Relaxed structures: Imm2 Cu2SnTe3(010) on Fm-3m MgO(100)

2 cells of Cu2SnTe3(010) on 6 of MgO(100), with [001] along [011]; the film is strained by +2.1% and −2.0% in the plane and +0.5% along its normal. The learned potential PET-MAD placed the film on the substrate, for up to three pairs of terminations. DFT then relaxed up to 6 Å on each side of the interface, with the rest of the substrate held and the rest of the film rigid, and the same atoms of each slab alone.

The interface (8 Cu, 54 Mg, 54 O, 4 Sn and 12 Te atoms), relaxed in r2SCAN+rVV10:
132
Lattice="5.9181 0 0 0 8.8772 0 0 0 44.8" pbc="T T F"
Mg 2.956 0 6.882
Mg 5.915 0 6.882
O 1.477 1.479 6.866
O 4.436 1.479 6.866
Mg 2.956 2.959 6.882
Mg 5.915 2.959 6.882
O 1.477 4.438 6.866
O 4.436 4.438 6.866
Mg 2.956 5.918 6.882
Mg 5.915 5.918 6.882
O 1.477 7.397 6.866
O 4.436 7.397 6.866
O 2.956 -0.001 8.989
O 5.915 -0.001 8.989
Mg 1.477 1.479 8.97
Mg 4.436 1.479 8.97
O 2.956 2.958 8.989
O 5.915 2.958 8.989
Mg 1.477 4.439 8.97
Mg 4.436 4.439 8.97
O 2.956 5.918 8.989
O 5.915 5.918 8.989
Mg 1.477 7.397 8.97
Mg 4.436 7.397 8.97
Mg 2.957 0 11.065
Mg 5.916 0 11.065
O 1.478 1.479 11.082
O 4.437 1.479 11.082
Mg 2.957 2.959 11.065
Mg 5.916 2.959 11.065
O 1.478 4.438 11.082
O 4.437 4.438 11.082
Mg 2.957 5.918 11.065
Mg 5.916 5.918 11.065
O 1.478 7.397 11.082
O 4.437 7.397 11.082
O 0 0 13.165
O 2.959 0 13.165
Mg 1.48 1.48 13.165
Mg 4.439 1.48 13.165
O 0 2.959 13.165
O 2.959 2.959 13.165
Mg 1.48 4.439 13.165
Mg 4.439 4.439 13.165
O 0 5.918 13.165
O 2.959 5.918 13.165
Mg 1.48 7.398 13.165
Mg 4.439 7.398 13.165
Mg 0 0 15.257
Mg 2.959 0 15.257
O 1.48 1.48 15.257
O 4.439 1.48 15.257
Mg 0 2.959 15.257
Mg 2.959 2.959 15.257
O 1.48 4.439 15.257
O 4.439 4.439 15.257
Mg 0 5.918 15.257
Mg 2.959 5.918 15.257
O 1.48 7.398 15.257
O 4.439 7.398 15.257
O 0 0 17.349
O 2.959 0 17.349
Mg 1.48 1.48 17.349
Mg 4.439 1.48 17.349
O 0 2.959 17.349
O 2.959 2.959 17.349
Mg 1.48 4.439 17.349
Mg 4.439 4.439 17.349
O 0 5.918 17.349
O 2.959 5.918 17.349
Mg 1.48 7.398 17.349
Mg 4.439 7.398 17.349
Mg 0 0 19.45
Mg 2.959 0 19.45
O 1.48 1.48 19.449
O 4.438 1.48 19.448
Mg 0 2.96 19.45
O 1.48 4.439 19.45
O 4.438 4.439 19.449
O 1.48 7.398 19.45
O 4.438 7.397 19.449
Mg 2.959 2.96 19.45
Mg 2.959 5.918 19.451
Mg 5.918 5.918 19.451
O 2.962 0.001 21.55
O 5.916 0.001 21.543
Mg 4.438 1.481 21.547
O 5.916 2.959 21.544
O -0.001 5.918 21.547
Mg 1.48 1.48 21.553
O 2.96 2.959 21.551
Mg 1.481 4.44 21.554
Mg 4.437 4.44 21.557
O 2.959 5.918 21.553
Mg 1.481 7.397 21.554
Mg 4.437 7.397 21.555
Mg 0.01 2.965 23.632
Mg 2.945 2.967 23.65
Mg 0.006 5.918 23.635
Mg 0.011 8.874 23.63
Mg 2.947 8.872 23.645
O 1.474 1.479 23.652
O 4.448 1.48 23.673
O 1.474 4.437 23.667
O 4.444 4.434 23.67
Mg 2.946 5.918 23.665
O 1.475 7.402 23.663
O 4.446 7.404 23.668
Te 3.852 1.693 26.581
Te 3.853 6.147 26.673
Cu 4.877 3.91 27.243
Cu 4.881 8.371 27.275
Sn 2.556 1.716 29.038
Te 0.694 3.903 29.073
Sn 2.487 6.134 29.07
Te 0.713 8.384 29.083
Cu 5.283 3.924 31.277
Cu 5.285 8.365 31.277
Te 4.006 1.705 31.407
Te 4.006 6.145 31.396
Te 1.038 3.924 33.217
Te 1.038 8.362 33.217
Cu 2.327 1.703 33.328
Cu 2.327 6.142 33.328
Te 3.659 1.709 35.539
Te 3.659 6.148 35.539
Sn 5.457 3.926 35.575
Sn 5.457 8.365 35.575
Cu 1.849 1.703 37.303
Cu 1.849 6.142 37.303
Te 0.851 3.925 37.987
Te 0.851 8.363 37.987

The strained slab of Imm2 Cu2SnTe3(010) alone (8 Cu, 4 Sn and 12 Te atoms), relaxed in r2SCAN+rVV10:
24
Lattice="5.9181 0 0 0 8.8772 0 0 0 25.6" pbc="T T F"
Te 3.822 1.712 7.129
Te 3.822 6.15 7.129
Cu 4.81 3.931 7.83
Cu 4.81 8.37 7.83
Sn 2.497 1.713 9.536
Sn 2.497 6.151 9.536
Te 0.686 3.932 9.592
Te 0.686 8.37 9.592
Cu 5.271 3.931 11.79
Cu 5.271 8.369 11.79
Te 3.992 1.712 11.887
Te 3.992 6.15 11.887
Te 1.034 3.929 13.72
Te 1.034 8.367 13.72
Cu 2.323 1.708 13.831
Cu 2.323 6.147 13.831
Te 3.656 1.714 16.042
Te 3.656 6.153 16.042
Sn 5.454 3.931 16.078
Sn 5.454 8.37 16.078
Cu 1.846 1.708 17.806
Cu 1.846 6.147 17.806
Te 0.848 3.93 18.49
Te 0.848 8.368 18.49
